Relaxed structures: amorphous As25Se60Te15

A learned potential made each cell by melting and quenching, and DFT then relaxed it at 0 K.

A cell of the glass, with its volume free (As24Se59Te15), relaxed in r2SCAN+rVV10:
98
Lattice="14.4973 0 0 0 14.4973 0 0 0 14.4973" pbc="T T T"
Se 12.594 6.407 0.103
Se 7.942 14.042 0.14
Se 6.138 0.944 0.702
Se 12.339 2.913 0.813
Se 8.548 10.373 0.872
Se 9.832 0.21 1.427
Se 3.273 2.975 1.365
Se 9.484 6.814 1.65
Se 12.165 9.2 1.746
Se 0.847 9.283 1.668
Te 3.651 5.496 1.863
Se 7.13 6.994 1.878
Se 5.363 11.809 1.974
As 2.345 11.15 2.242
Se 12.517 12.17 2.265
As 9.839 9.062 2.401
As 5.039 14.193 2.519
Se 12.777 0.039 2.597
Se 4.066 8.533 2.664
As 7.44 11.103 2.893
Te 1.15 2.266 3.065
Te 0.449 5.084 3.185
Se 8.828 3.93 3.349
Se 1.345 13.219 3.28
Se 6.923 0.226 3.849
As 0.434 8.227 3.787
Te 6.253 8.64 3.777
Se 12.643 9.02 4.108
Se 12.633 4.914 4.306
Te 3.596 2.389 4.393
Te 9.943 1.973 4.506
As 6.957 4.509 4.8
Se 2.965 13.175 5.033
As 12.558 14.492 5.034
As 10.334 10.989 5.21
As 9.696 7.221 5.361
Se 1.331 9.701 5.44
Se 14.298 1.554 5.485
Se 13.618 12.313 5.527
Te 6.795 13.139 5.867
As 13.276 6.46 6.079
Se 8.788 9.354 6.136
Se 9.296 12.981 6.215
As 3.161 8.261 6.25
Se 6.922 2.748 6.412
Se 7.765 6.196 6.393
Se 10.685 3.284 6.523
Se 2.934 2.067 6.849
Se 4.577 10.103 6.888
Se 12.008 11.319 6.933
As 1.955 14.321 6.917
Se 11.199 6.922 7.206
As 8.724 3.242 7.986
Te 1.912 5.278 7.959
Se 13.873 5.33 8.132
As 2.824 11.291 8.102
Se 3.876 13.456 8.158
As 13.132 2.203 8.402
Se 2.487 7.685 8.492
Se 8.671 0.923 8.635
Se 12.311 14.407 8.647
Se 8.678 10.897 8.851
Se 6.117 8.098 9.441
Se 0.796 2.136 9.567
Te 5.524 2.575 9.726
As 8.433 8.708 9.853
As 10.589 0.785 10.176
Se 11.574 2.997 10.163
Se 4.583 4.9 10.18
As 6.754 5.941 10.294
Se 3.228 10.588 10.371
Se 5.987 12.253 10.685
Te 12.442 7.852 10.85
As 8.361 11.983 11.005
Te 0.816 11.051 11.065
Se 12.047 11.948 11.389
Se 13.254 14.035 11.55
Se 8.434 3.036 11.844
Se 3.088 14.221 11.819
As 0.263 2.116 11.923
Te 0.36 8.443 11.924
Se 6.346 1.809 11.962
Se 8.306 9.75 12.038
Se 2.545 1.875 12.638
Se 0.275 4.396 12.725
Te 6.918 6.533 12.903
Te 10.934 7.785 13.191
Te 5.59 11.712 13.158
Se 4.745 7.788 13.305
Se 10.79 12.061 13.344
As 12.426 4.36 13.36
Se 3.118 6.227 13.917
Se 13.656 14.123 13.938
As 3.648 13.332 13.979
As 10.695 1.574 14.124
Se 9.025 3.372 14.056
Se 1.986 11.566 14.382
As 12.987 11.876 14.416

A cell of the glass, with its volume free (As26Se61Te15), relaxed in r2SCAN+rVV10:
102
Lattice="14.5584 0 0 0 14.5584 0 0 0 14.5584" pbc="T T T"
Se 12.125 11.292 0.117
Te 5.7 13.391 0.319
Se 0.327 6.774 0.712
Se 6.09 3.685 1.143
Te 7.773 0.387 1.312
Te 8.35 4.86 1.293
Se 4.211 6.343 1.452
Se 3.814 8.709 1.681
Se 10.137 8.26 1.788
Se 1.439 2.714 2.157
Se 7.281 10.892 2.181
As 10.856 11.549 2.17
Se 11.545 3.887 2.305
Te 7.688 8.383 2.409
Se 2.438 14.019 2.392
Se 10.903 14.08 2.675
Te 13.973 1.393 2.918
Se 1.688 11.075 2.99
As 3.39 1.566 3.063
As 2.015 8.718 3.224
Se 12.981 11.084 3.19
Te 9.171 3.065 3.327
Se 3.495 5.515 3.529
As 3.754 12.301 3.504
Se 13.942 5.977 3.861
Te 6.6 14.089 4.087
Se 6.502 2.627 4.207
As 5.724 5.825 4.409
As 12.198 4.428 4.517
As 6.967 11.496 4.482
Se 5.595 8.223 4.957
Te 9.794 14.274 5.045
Se 13.439 2.418 5.146
Se 11.504 8.39 5.225
Se 8.826 6.335 5.259
Se 2.708 1.758 5.37
Se 9.208 11.717 5.356
As 12.234 10.653 5.456
Te 3.252 8.77 5.625
As 9.156 8.687 5.857
Se 3.332 12.608 5.885
Se 14.46 6.752 6.026
As 4.36 0.218 6.25
Se 14.419 10.341 6.47
As 6.274 2.897 6.563
Se 1.995 5.789 6.583
Se 5.394 5.156 6.689
Se 14.54 12.656 6.91
Se 11.36 14.555 7.119
Se 8.584 3.141 7.279
Se 11.295 5.161 7.59
As 8.869 5.549 7.567
Se 1.343 3.877 7.873
Se 6.923 13.729 8.012
Se 5.862 10.136 8.081
Se 9.096 8.623 8.201
As 12.515 12.71 8.264
Se 3.439 0.573 8.493
Se 12.647 8.214 8.726
Se 2.317 11.166 9.516
Te 9.216 11.821 9.458
Te 5.768 0.668 9.58
Se 4.687 3.736 9.61
Se 5.192 7.272 9.588
As 4.744 11.678 9.584
As 2.397 4.715 9.831
Se 13.145 14.394 9.803
Te 11.845 6.006 9.943
Te 1.76 8.789 10.026
As 6.837 9.038 9.97
Te 13.323 9.82 10.575
Se 9.468 6.663 10.718
Se 9.649 14.068 10.681
As 6.01 5.372 10.764
Se 10.823 3.339 11.108
Se 10.697 10.4 11.138
Se 1.324 3.061 11.187
Se 3.889 14.239 11.444
Se 5.625 10.629 11.519
Se 0.219 6.398 11.65
Te 14.398 12.796 11.969
As 12.721 2.233 12.087
As 7.856 13.86 12.335
As 9.569 5.075 12.583
Se 2.668 8.67 12.581
As 11.071 12.409 12.729
Se 4.655 5.499 12.795
As 1.02 4.599 13.09
Se 2.924 10.933 13.189
As 5.622 3.363 13.353
Se 8.603 1.313 13.478
As 0.154 8.086 13.47
Se 7.809 7.079 13.63
As 3.612 0.012 13.742
Se 11.403 6.179 13.701
Se 8.899 12.142 13.701
Se 14.07 0.015 13.82
Se 11.79 0.667 13.763
Se 13.496 3.673 13.889
As 9.913 8.143 13.889
Se 0.874 11.467 14.132
Se 3.584 2.372 14.192

A cell of the glass, with its volume free (As24Se59Te15), relaxed in r2SCAN+rVV10:
98
Lattice="14.2737 0 0 0 14.2737 0 0 0 14.2737" pbc="T T T"
Se 12.595 8.551 0.424
Se 9.612 6.766 0.546
Se 1.28 6.513 0.898
Se 12.639 14.047 0.867
Se 6.78 1.572 0.951
Se 6.293 8.713 0.953
Se 12.028 3.542 1.17
As 5.249 6.58 1.162
As 8.674 12.791 1.219
As 2.237 3.768 1.364
As 9.721 2.838 1.457
Se 7.084 5.06 1.836
Se 6.465 12.101 1.76
As 5.247 14.162 1.822
Se 1.97 1.335 1.881
As 10.869 8.156 2.036
Te 2.248 8.595 2.088
As 5.721 3.18 2.481
Te 0.97 12.49 2.702
Se 9.779 11.333 2.819
Se 10.019 1.29 3.418
Se 3.249 11.571 3.406
Se 11.991 6.511 3.56
Te 7.446 8.935 3.621
Se 12.274 0.873 3.748
Te 13.282 10.725 3.711
As 10.146 5.002 3.885
Se 5.181 7.793 3.915
Se 2.994 1.386 4.004
Se 0.302 4.192 4.105
Te 0.739 8.626 4.32
Se 7.06 2.653 4.401
Se 9.395 12.613 4.853
Se 2.426 3.987 5.023
Se 10.647 9.336 5.194
Se 6.036 12.711 5.412
Te 0.952 0.055 5.453
Se 8.716 6.157 5.453
Te 13.097 2.557 5.637
As 3.695 12.214 5.757
Se 10.921 3.926 5.906
Te 5.291 6.173 5.942
Te 5.866 0.951 6.06
Se 2.768 6.29 6.127
Se 7.225 9.686 6.172
As 10.634 7.286 6.501
As 9.32 10.827 6.529
Se 3.942 10.061 6.796
Te 8.935 0.705 7.02
Te 13.143 12.802 7.013
Se 1.643 1.428 7.634
Se 1.728 10.162 7.643
Te 0.602 7.31 7.932
Se 11.396 0.884 8.031
Se 5.361 3.548 7.965
Se 12.769 8.852 8.326
Se 13.687 5.017 8.443
Se 7.635 3.875 8.503
Se 9.402 7.877 8.497
Se 5.639 14.105 8.879
Se 2.042 13.882 9.084
As 13.924 13.604 9.44
As 7.989 0.093 9.475
As 4.586 1.898 9.658
Se 8.22 12.004 9.706
As 11.428 7.406 9.754
Se 3.801 7.784 9.828
Te 11.005 11.66 9.79
Se 11.174 2.023 10.184
Se 10.483 4.313 10.237
Te 5.995 8.9 10.17
As 2.071 9.582 10.275
Se 2.279 4.296 10.545
Se 3.469 11.487 10.451
As 6.736 4.735 10.555
Se 13.701 11.512 10.578
As 14.151 4.622 10.778
Se 6.018 2.528 11.444
Se 14.146 6.914 11.586
Se 10.732 8.635 11.699
Se 8.807 4.849 11.814
Te 10.4 12.82 12.236
As 2.484 2.717 12.37
Se 6.922 7.938 12.429
Se 5.827 13.161 12.481
As 4.446 11.113 12.655
As 1.981 6.981 12.85
Se 5.391 6.199 12.915
Se 1.899 9.33 12.967
Se 12.909 12.859 13.017
As 11.531 6.923 13.245
Se 9.806 1.522 13.716
As 12.262 1.77 13.824
Se 0.643 3.504 13.807
Se 9.289 11.087 13.828
As 4.169 14.255 13.844
Se 4.029 3.725 13.962
Se 2.824 12.247 14.036

A cell of the glass, with its volume free (As26Se61Te15), relaxed in r2SCAN+rVV10:
102
Lattice="14.5968 0 0 0 14.5968 0 0 0 14.5968" pbc="T T T"
Se 1.128 3.283 0.061
As 4.102 0.001 0.293
Se 4.865 2.316 0.278
Se 11.55 7.387 0.292
As 11.999 11.065 0.427
As 8.958 4.387 0.507
Se 7.742 7.503 0.536
Se 0.169 8.285 0.514
Se 8.715 1.951 0.583
As 5.313 7.452 0.705
Se 10.576 9.284 1.245
Se 10.626 12.774 1.307
Se 14.594 0.334 1.571
Se 2.239 8.701 1.616
Se 5.432 9.732 1.568
Se 6.958 4.616 1.835
As 6.681 2.212 1.878
Se 14.026 11.226 1.913
Se 14.003 5.165 2.032
Se 5.505 13.635 2.025
Se 3.485 4.91 2.347
As 13.023 7.349 2.252
As 7.49 8.918 2.522
As 11.862 4.224 2.865
Se 13.683 13.253 3.069
As 3.732 12.555 3.235
As 9.909 11.636 3.39
Te 2.825 7.095 3.523
Te 1.946 3.259 3.589
As 4.042 1.682 3.702
Se 11.248 6.104 4.048
Se 10.527 0.542 4.117
Se 8.703 13.53 4.187
Se 2.551 14.4 4.275
Te 9.187 2.658 4.442
Se 12.957 2.616 4.516
Te 6.535 7.427 4.503
Te 14.492 9.138 4.64
Se 5.357 11.826 4.881
Se 11.756 11.77 5.02
Se 12.03 9.435 5.286
Se 5.304 2.565 5.554
Se 8.622 7.887 5.847
Te 3.781 10 5.77
Te 8.279 10.459 5.987
As 1.089 5.876 6.313
As 13.566 14.357 6.439
Se 3.551 5.778 6.485
Te 12.472 3.748 6.678
As 3.446 3.333 6.885
Se 0.883 8.265 6.87
Se 0.767 1.29 7.008
Te 9.786 2.903 7.107
Se 14.479 12.222 7.098
Te 2.958 0.013 7.488
Se 7.011 14.183 8.029
Se 11.093 6.663 8.13
Se 9.375 11.189 8.14
Te 3.409 11.059 8.279
Se 12.123 0.155 8.398
Se 7.91 5.235 8.379
Se 0.741 4.982 8.549
As 7.184 11.943 8.91
As 12.893 12.013 8.929
Se 4.613 3.324 8.972
As 6.638 8.626 9.221
Te 2.522 6.836 9.484
Te 13.185 7.128 9.555
Se 6.213 6.293 9.677
As 8.601 0.196 9.811
Te 3.539 1.13 9.919
Se 4.372 9.218 9.9
As 9.693 5.79 9.951
Se 14.163 10.171 10.023
Se 13.629 14.017 10.063
Se 10.778 3.647 10.258
Se 7.352 2.018 10.731
Se 3.117 12.52 11.021
Se 7.908 12.798 11.062
Se 0.028 3.452 11.407
Se 9.726 8.86 11.414
Se 7.441 9.333 11.441
Se 10.774 11.116 11.492
Se 1.405 7.518 11.645
Se 12.267 6.859 11.76
As 9.205 2.835 12.033
Se 12.924 10.454 12.07
Se 3.646 4.521 12.157
As 2.059 2.715 12.481
Te 12.364 1.081 12.604
As 4.985 11.934 12.552
Se 10.321 14.324 12.604
As 1.557 11.697 12.681
Se 8.105 4.833 12.813
Se 0.928 14.018 12.829
Se 4.709 7.629 13.016
Se 5.681 14.156 13.134
As 2.696 6.312 13.388
As 13.909 4.436 13.586
Se 11.965 3.063 14.242
Se 3.35 11.426 14.283
As 13.606 13.901 14.272

A cell of the glass, with its volume free (As24Se59Te15), relaxed in r2SCAN+rVV10:
98
Lattice="14.3792 0 0 0 14.3792 0 0 0 14.3792" pbc="T T T"
As 8.629 3.454 0.224
Se 7.628 9.91 0.213
As 1.36 1.977 0.512
Te 12.157 2.444 0.54
Se 3.479 1.027 0.573
Se 6.221 3.311 0.812
As 12.548 12.609 0.926
Se 6.605 6.899 1.079
Te 12.309 7.301 1.234
Se 10.258 12.015 1.247
As 13.9 9.572 1.339
As 3.08 5.623 1.39
As 4.481 10.636 1.381
Se 2.371 7.948 1.607
Se 5.939 12.572 1.761
Se 0.98 4.712 1.99
Se 2.374 11.573 2.167
Se 0.266 0.912 2.506
As 6.556 4.992 2.559
Se 9.903 0.812 2.699
Se 11.666 3.886 2.671
Se 12.66 10.996 2.817
Se 10.295 7.715 2.868
Te 5.071 1.328 3.194
Se 4.325 5.205 3.41
Se 5.062 9.409 3.382
As 13.539 6.411 3.485
As 9.769 2.907 3.841
Te 1.048 8.22 3.797
Te 7.067 11.027 3.86
Te 14.374 2.689 4.276
Se 2.716 11.36 4.542
Te 8.639 13.943 4.579
Se 3.279 0.438 4.791
Se 8.054 7.339 4.751
Se 11.742 7.811 4.774
Se 6.933 1.37 5.083
Se 0.99 12.851 5.147
Se 12.654 1.025 5.439
Se 2.229 2.307 5.68
Se 13.493 11.626 5.784
Se 7.696 9.39 5.935
Se 10.9 2.418 5.988
Se 4.691 7.422 6.148
Se 9.249 5.925 6.2
As 2.372 7.766 6.69
Se 7.572 4.315 6.78
Se 1.616 5.489 7.036
Se 13.714 8.154 7.197
Se 10.826 10.089 7.228
Se 12.818 4.639 7.596
Se 7.775 12.037 7.644
As 5.19 9.244 7.659
Se 5.082 0.022 8.037
Se 14.029 11.631 8.121
As 10.332 14.086 8.381
As 14.303 6.226 8.604
As 12.674 9.731 8.726
Se 3.546 12.77 8.722
Se 8.39 1.086 8.863
As 9.254 10.693 9.033
Se 7.183 4.271 9.082
Te 2.926 8.825 9.089
Te 6.855 7.907 9.211
Te 10.978 4.527 9.373
As 5.314 5.813 9.38
As 6.936 13.623 9.361
Se 11.817 1.255 9.511
Se 10.443 6.998 9.598
Se 0.841 0.851 9.733
Se 10.312 12.511 10.231
As 13.327 13.927 10.348
Se 2.362 4.328 10.364
As 2.542 13.749 10.725
Se 4.746 2.099 11.035
Se 1.116 11.808 11.015
Se 7.201 10.954 11.289
Te 0.193 3.722 11.595
Te 4.695 9.558 11.637
Se 13.541 7.845 11.717
Se 5.429 5.712 11.794
As 11.201 7.212 11.897
Se 10.407 9.479 12.197
As 3.811 3.969 12.261
Se 8.533 2.413 12.432
As 8.03 8.964 12.38
Te 6.331 1.057 12.727
Se 4.291 11.853 12.715
Se 12.945 0.086 12.81
Se 2.324 8.912 12.78
Se 11.138 3.936 13.183
Te 0.147 5.945 13.19
As 1.913 11.211 13.266
Se 13.241 10.855 13.745
Se 0.781 14.296 13.669
As 7.096 12.123 13.827
Se 9.142 13.38 14.035
Te 8.786 6.139 14.319

A cell of the glass, with its volume free (As26Se61Te15), relaxed in r2SCAN+rVV10:
102
Lattice="14.5533 0 0 0 14.5533 0 0 0 14.5533" pbc="T T T"
Se 2.51 4.789 0.343
Se 0.974 10.696 0.325
As 3.252 11.707 0.387
As 2.928 2.428 0.583
Se 13.927 7.456 0.655
Se 5.866 5.486 0.807
Se 0.023 0.153 1.102
Te 8.251 11.809 1.164
Se 9.484 2.891 1.27
As 7.37 7.24 1.419
As 11.929 6.494 1.6
As 11.914 10.729 1.701
Te 6.424 1.06 1.913
Se 3.237 13.568 1.962
Se 8.91 14.052 1.96
Se 3.318 7.93 2.124
As 3.891 5.511 2.258
Se 4.339 2.567 2.547
Se 5.979 10.937 2.588
Se 9.684 10.347 2.689
Se 12.46 2.792 2.843
As 14.144 4.573 3.175
Se 8.826 6.349 3.157
As 13.886 0.94 3.323
Se 13.009 12.029 3.429
Se 12.185 7.899 3.548
As 7.683 4.294 3.619
Se 11.869 14.075 3.618
As 1.638 7.591 3.828
Se 1.048 9.946 4.02
As 3.886 12.703 4.114
Se 1.203 3.427 4.368
Te 6.63 9.334 4.359
Se 5.888 5.498 4.723
Te 7.875 12.955 4.826
Se 5.651 14.18 4.973
Te 12.778 5.9 5.147
Se 2.371 14.271 5.22
Se 9.134 4.086 5.579
Se 3.181 7.322 5.687
Se 5.066 3.636 5.939
Se 9.102 7.771 6.24
Se 7.211 10.97 6.314
Te 0.072 9.794 6.447
Se 8.358 2.08 6.59
As 14.228 3.776 6.697
Se 14.508 12.26 6.911
Te 11.223 13.281 6.884
Te 10.899 1.447 7
As 2.337 12.723 7.034
As 1.493 6.799 7.304
Se 14.27 1.459 7.4
As 10.385 9.47 7.352
Se 1.673 4.436 7.841
As 9.925 6.052 7.768
Se 4.997 4.618 8.058
Se 7.814 13.804 8.162
Se 4.297 1.005 8.342
As 5.423 13.429 8.493
Se 11.544 7.764 8.625
Se 12.652 4.303 8.707
Se 4.973 8.028 8.716
Se 2.457 14.248 8.985
Se 8.895 10.321 9.103
As 7.049 4.128 9.293
Se 2.881 7.178 9.293
As 13.07 2.018 9.482
Se 8.196 6.256 9.458
Se 4.91 10.19 9.66
Te 11.393 12.814 9.654
Se 13.854 9.708 10.123
Se 13.558 13.913 10.201
Te 10.036 2.45 10.384
As 14.476 7.271 10.451
As 8.073 13.453 10.551
Te 1.29 11.108 10.785
Se 5.672 13.216 10.906
Se 0.076 3.105 10.987
Te 9.84 9.05 11.143
As 7.775 1.236 11.17
Se 5.899 4.961 11.294
Te 3.849 3.498 11.54
Se 12.566 6.586 11.709
Te 4.364 9.655 12.101
Se 9.621 4.161 12.238
Se 1.385 7.048 12.332
Se 0.891 1.45 12.449
Se 8.192 10.114 12.733
Se 6.452 8.447 12.772
Se 12.422 10.889 12.809
Te 0.175 12.313 13.069
Se 2.868 13.241 13.188
Se 4.576 1.897 13.347
Se 8.327 0.517 13.376
Se 11.867 1.433 13.39
As 14.148 5.854 13.43
As 11.057 3.564 14.123
Se 8.763 6.527 14.105
As 13.982 2.061 14.341
As 7.483 2.503 14.5
Se 10.66 7.805 14.541
Se 11.397 12.255 14.458
